Relaxed structures: R-3m SrCN2(01-12) on P-4m2 CdZnTe2(100) [zincblende (110)]

4 cells of SrCN2(01-12) on 3 of CdZnTe2(100), with [2-1-10] along [011]; the film is strained by −0.7% and −2.4% in the plane and +3.3% along its normal. The learned potential PET-MAD placed the film on the substrate, for up to three pairs of terminations. DFT then relaxed up to 6 Å on each side of the interface, with the rest of the substrate held and the rest of the film rigid, and the same atoms of each slab alone.

The interface (24 C, 15 Cd, 48 N, 24 Sr, 30 Te and 15 Zn atoms), relaxed in r2SCAN+rVV10:
156
Lattice="4.4305 6.3806 0 -8.861 6.3806 0 0 0 53.76" pbc="T T F"
Te -2.219 4.465 7.241
Te 2.211 4.465 7.241
Te -2.219 10.846 7.241
Cd -4.434 5.92 7.96
Cd -0.004 5.92 7.96
Cd -4.434 12.3 7.96
Zn -2.218 3.23 9.547
Zn 2.213 3.23 9.547
Zn -2.218 9.61 9.547
Te -0.003 1.747 9.607
Te -4.434 8.128 9.607
Te -0.003 8.128 9.607
Cd 0 0 11.81
Te -2.215 4.653 11.81
Te 2.215 4.653 11.81
Cd -4.43 6.381 11.81
Cd 0 6.381 11.81
Te -2.215 11.034 11.81
Te 0 1.727 14.026
Zn -2.215 3.19 14.026
Zn 2.215 3.19 14.026
Te -4.431 8.108 14.026
Te 0 8.108 14.026
Zn -2.215 9.571 14.026
Cd 0 0 16.241
Te -2.215 4.653 16.241
Te 2.215 4.653 16.241
Cd -4.43 6.381 16.241
Cd 0 6.381 16.241
Te -2.215 11.034 16.241
Te 0 1.727 18.456
Zn -2.215 3.19 18.456
Zn 2.215 3.19 18.456
Te -4.431 8.108 18.456
Te 0 8.108 18.456
Zn -2.215 9.571 18.456
Cd 0 0 20.672
Te -2.215 4.653 20.672
Te 2.215 4.653 20.672
Cd -4.43 6.381 20.672
Cd 0 6.381 20.672
Te -2.215 11.034 20.672
Zn -2.215 3.172 22.834
Te -0.021 8.143 22.834
Te -0.008 1.685 22.921
Te -4.41 8.098 22.916
Zn -6.646 9.52 22.855
Zn -2.225 9.627 22.944
Cd 0.025 6.321 24.936
Te 2.213 4.63 25.036
Te -2.286 4.755 24.964
Cd -4.412 12.696 25.148
Te -2.165 11.023 25.234
Cd -4.517 6.54 25.263
Zn -2.155 2.723 26.518
Te 0.112 7.899 27.223
Zn 1.983 3.314 27.291
Te -0.034 1.577 27.416
Zn -2.022 9.475 27.435
Te -4.51 8.254 27.479
N 1.512 4.145 29.092
N -1.569 10.191 29.302
C 1.967 3.362 29.935
C -0.661 9.63 29.944
N -1.748 5.499 30.105
Sr 0.612 6.371 30.139
Sr -1.608 3.032 30.202
Sr -6.066 6.374 30.199
C -2.698 6.184 30.474
Sr -3.799 9.383 30.503
N -3.996 11.875 30.514
C 3.9 6.248 30.596
N 0.211 9.081 30.596
N -6.434 8.947 30.744
N 2.956 6.999 30.808
N -3.616 6.847 30.953
N -1.738 3.34 32.739
N 0.311 6.368 32.731
N -6.309 6.365 32.805
N -4.04 9.668 33.016
Sr -2.161 5.836 33.226
C -0.917 2.654 33.346
C 1.179 5.726 33.322
Sr -6.478 8.914 33.341
Sr 0.266 8.909 33.298
Sr -4.361 12.198 33.275
C -5.436 5.707 33.366
C -3.119 9.008 33.485
N -0.096 1.959 33.938
N -4.552 5.047 33.913
N 2.055 5.085 33.901
N -2.19 8.336 33.926
N -1.778 5.511 35.849
N -6.209 8.701 35.849
N 0.437 8.701 35.849
N -3.993 11.891 35.849
Sr 0.214 1.77 36.494
Sr -4.216 4.96 36.494
C -0.892 4.96 36.496
Sr 2.43 4.96 36.494
C -5.322 8.151 36.496
Sr -2.001 8.15 36.494
C 1.323 8.151 36.496
C -3.107 11.341 36.496
N -0.006 4.408 37.141
N -4.437 7.598 37.141
N 2.209 7.598 37.141
N -2.221 10.789 37.141
N 0.415 1.539 39.071
N -4.016 4.729 39.071
N 2.63 4.729 39.071
N -1.801 7.92 39.071
C -3.13 4.179 39.717
Sr 0.192 4.179 39.715
C -7.56 7.37 39.717
Sr -4.239 7.369 39.715
C -0.914 7.37 39.717
Sr 2.407 7.369 39.715
C -5.345 10.56 39.717
Sr -2.023 10.559 39.715
N -2.244 3.627 40.362
N -6.675 6.817 40.362
N -0.029 6.817 40.362
N -4.459 10.007 40.362
N 0.495 4.018 42.312
N -3.936 7.208 42.312
N 2.71 7.208 42.312
N -1.721 10.399 42.312
Sr -1.959 3.361 42.941
C 1.358 3.365 42.889
Sr -6.39 6.552 42.941
C -3.072 6.556 42.889
Sr 0.256 6.552 42.941
C 3.574 6.556 42.889
Sr -4.175 9.742 42.941
C -0.857 9.746 42.889
N -2.209 5.902 43.465
N -6.639 9.092 43.465
N 0.006 9.092 43.465
N -4.424 12.282 43.465
N -1.78 3.233 45.575
N -6.211 6.423 45.575
N 0.435 6.423 45.575
N -3.996 9.613 45.575
C -0.867 2.542 46.05
C -5.298 5.733 46.05
C 1.348 5.733 46.05
Sr -2.03 5.772 46.012
C -3.083 8.923 46.05
Sr -6.46 8.963 46.012
Sr 0.186 8.963 46.012
Sr -4.245 12.153 46.012
N 0.036 1.861 46.498
N -4.394 5.051 46.498
N 2.251 5.051 46.498
N -2.179 8.241 46.498

The strained slab of R-3m SrCN2(01-12) alone (24 C, 48 N and 24 Sr atoms), relaxed in r2SCAN+rVV10:
96
Lattice="4.4305 6.3806 0 -8.861 6.3806 0 0 0 30.24" pbc="T T F"
N 0.375 4.091 6.745
N -4.06 7.275 6.743
N 2.59 7.281 6.744
N -1.845 10.465 6.743
Sr -1.995 3.366 7.223
C 1.272 3.401 7.2
Sr -6.43 6.551 7.222
C -3.159 6.591 7.199
Sr 0.22 6.557 7.223
C 3.487 6.591 7.199
Sr -4.214 9.741 7.222
C -0.943 9.781 7.199
N -2.243 5.897 7.664
N -6.678 9.081 7.663
N -0.028 9.088 7.664
N -4.463 12.271 7.663
N -1.839 3.256 9.769
N -6.272 6.442 9.768
N 0.376 6.447 9.769
N -4.057 9.633 9.768
C -0.977 2.595 10.344
C -5.408 5.785 10.344
Sr -2.09 5.792 10.291
C 1.238 5.786 10.344
Sr -6.523 8.979 10.291
C -3.193 8.976 10.344
Sr 0.125 8.983 10.291
Sr -4.308 12.17 10.291
N -0.113 1.934 10.916
N -4.542 5.128 10.916
N 2.102 5.124 10.916
N -2.326 8.318 10.916
N -1.804 5.524 12.859
N -6.234 8.714 12.859
N 0.411 8.714 12.859
N -4.019 11.904 12.859
Sr 0.188 1.783 13.504
Sr -4.242 4.973 13.504
C -0.918 4.974 13.505
Sr 2.404 4.973 13.504
C -5.348 8.164 13.505
Sr -2.027 8.164 13.504
C 1.298 8.164 13.505
C -3.133 11.354 13.505
N -0.032 4.421 14.151
N -4.463 7.611 14.151
N 2.183 7.611 14.151
N -2.247 10.802 14.151
N 0.389 1.552 16.08
N -4.042 4.742 16.08
N 2.604 4.742 16.08
N -1.827 7.933 16.08
C -3.156 4.192 16.726
Sr 0.166 4.192 16.725
C -7.586 7.383 16.726
Sr -4.265 7.382 16.725
C -0.94 7.383 16.726
Sr 2.381 7.382 16.725
C -5.371 10.573 16.726
Sr -2.049 10.573 16.725
N -2.27 3.64 17.372
N -6.7 6.83 17.372
N -0.055 6.83 17.372
N -4.485 10.021 17.372
N 0.469 4.031 19.321
N -3.962 7.221 19.321
N 2.684 7.221 19.321
N -1.747 10.412 19.321
C 1.332 3.378 19.898
C -3.098 6.569 19.898
C 3.548 6.569 19.898
C -0.883 9.759 19.898
Sr -1.985 3.375 19.951
Sr -6.416 6.565 19.951
Sr 0.23 6.565 19.951
Sr -4.201 9.755 19.951
N -2.235 5.915 20.474
N -6.665 9.105 20.474
N -0.02 9.105 20.474
N -4.45 12.295 20.474
N -1.806 3.246 22.585
N -6.237 6.436 22.585
N 0.409 6.436 22.585
N -4.021 9.626 22.585
Sr -2.055 5.785 23.022
Sr -6.486 8.976 23.022
Sr 0.16 8.976 23.022
Sr -4.271 12.166 23.022
C -0.893 2.556 23.059
C -5.324 5.746 23.059
C 1.322 5.746 23.059
C -3.108 8.936 23.059
N 0.01 1.874 23.507
N -4.42 5.064 23.507
N 2.225 5.064 23.507
N -2.205 8.254 23.507

The interface (24 C, 15 Cd, 48 N, 24 Sr, 30 Te and 15 Zn atoms), relaxed in r2SCAN+rVV10:
156
Lattice="4.4305 6.3806 0 -8.861 6.3806 0 0 0 53.76" pbc="T T F"
Te -0.002 1.645 7.262
Te -4.432 8.025 7.262
Te -0.002 8.025 7.262
Zn -2.219 2.778 8.051
Zn -6.649 9.159 8.051
Zn -2.218 9.159 8.051
Cd 0.002 0.088 9.606
Cd -4.429 6.468 9.606
Cd 0.001 6.468 9.606
Te -2.216 4.718 9.776
Te 2.215 4.718 9.776
Te -2.216 11.098 9.776
Te 0 1.727 11.931
Zn -2.215 3.19 11.931
Zn 2.215 3.19 11.931
Te -4.431 8.108 11.931
Te 0 8.108 11.931
Zn -2.215 9.571 11.931
Cd 0 0 14.146
Te -2.215 4.653 14.146
Te 2.215 4.653 14.146
Cd -4.43 6.381 14.146
Cd 0 6.381 14.146
Te -2.215 11.034 14.146
Te 0 1.727 16.361
Zn -2.215 3.19 16.361
Zn 2.215 3.19 16.361
Te -4.431 8.108 16.361
Te 0 8.108 16.361
Zn -2.215 9.571 16.361
Cd 0 0 18.577
Te -2.215 4.653 18.577
Te 2.215 4.653 18.577
Cd -4.43 6.381 18.577
Cd 0 6.381 18.577
Te -2.215 11.034 18.577
Te 0 1.727 20.792
Zn -2.215 3.19 20.792
Zn 2.215 3.19 20.792
Te -4.431 8.108 20.792
Te 0 8.108 20.792
Zn -2.215 9.571 20.792
Te -2.239 4.667 22.943
Te 2.212 4.718 22.962
Cd -8.797 6.347 22.985
Cd -4.415 6.437 23.048
Te -2.15 11.03 23.014
Cd -0.042 6.431 23.07
Zn -2.306 3.074 25.018
Te 0.036 1.824 25.093
Zn -6.539 9.625 25.134
Te -4.331 8.183 25.241
Te -0.077 8.018 25.407
Zn -2.186 9.775 25.363
Te -2.322 4.401 27.239
Cd -0.106 0.224 27.304
Cd 0.031 5.896 27.344
Te 2.41 4.47 27.442
Te -6.634 4.897 27.519
Cd -4.22 6.473 27.452
N -3.102 7.536 29.262
N -0.402 1.3 29.375
N 0.018 6.336 29.673
C -1.283 1.976 29.928
C -3.768 8.327 29.934
Sr -0.357 8.816 29.918
Sr -2.321 5.306 30.31
C 0.833 5.641 30.297
Sr -7.01 8.733 30.325
Sr -4.62 11.664 30.367
N -2.104 2.649 30.541
N -4.406 9.118 30.626
N -4.733 4.796 30.744
C -5.703 5.533 30.653
N -6.696 6.259 30.667
N 1.594 4.949 30.957
N -0.247 8.31 32.528
N -2.161 5.307 32.835
N -6.745 8.459 32.896
N -4.456 11.643 32.912
Sr -2.217 2.755 33.246
C -1.013 9.005 33.2
Sr -6.42 5.907 33.303
Sr 0.283 5.854 33.269
Sr -4.28 9.1 33.289
C 1.193 2.705 33.407
C -3.059 5.951 33.373
C 3.532 5.959 33.42
N 0.259 3.341 33.892
N -3.964 6.588 33.904
N 2.649 6.656 33.915
N -1.776 9.708 33.861
N -2.338 2.98 35.829
N -6.769 6.17 35.829
N -0.123 6.17 35.829
N -4.554 9.361 35.829
C -3.225 3.53 36.476
Sr 0.1 3.53 36.474
C -7.655 6.721 36.476
Sr -4.331 6.721 36.474
C -1.009 6.721 36.476
Sr 2.315 6.721 36.474
C -5.44 9.911 36.476
Sr -2.116 9.911 36.474
N 0.32 0.892 37.121
N -4.11 4.083 37.121
N 2.535 4.083 37.121
N -1.895 7.273 37.121
N -0.101 3.761 39.05
N -4.531 6.952 39.05
N 2.115 6.952 39.05
N -2.316 10.142 39.05
Sr 0.122 1.121 39.695
Sr -4.308 4.312 39.695
C -0.987 4.311 39.697
Sr 2.337 4.312 39.695
C -5.417 7.502 39.697
Sr -2.093 7.502 39.695
C 1.229 7.502 39.697
C -3.202 10.692 39.697
N -1.872 4.864 40.342
N -6.303 8.054 40.342
N 0.343 8.054 40.342
N -4.088 11.245 40.342
N -0.18 1.282 42.291
N -4.611 4.473 42.291
N 2.035 4.473 42.291
N -2.396 7.663 42.291
C -1.044 1.935 42.869
C -5.475 5.125 42.869
Sr -2.157 5.129 42.921
C 1.171 5.125 42.869
Sr -6.587 8.319 42.921
C -3.259 8.316 42.869
Sr 0.058 8.319 42.921
Sr -4.372 11.51 42.921
N -1.908 2.589 43.444
N -6.338 5.779 43.444
N 0.308 5.779 43.444
N -4.123 8.97 43.444
N -2.336 5.258 45.555
N -6.767 8.448 45.555
N -0.121 8.448 45.555
N -4.551 11.639 45.555
Sr -2.087 2.719 45.992
C 1.181 2.758 46.03
Sr -6.517 5.909 45.992
C -3.249 5.948 46.03
Sr 0.128 5.909 45.992
C 3.397 5.948 46.03
Sr -4.302 9.099 45.992
C -1.034 9.139 46.03
N 0.278 3.44 46.477
N -4.152 6.63 46.477
N 2.493 6.63 46.477
N -1.937 9.82 46.477
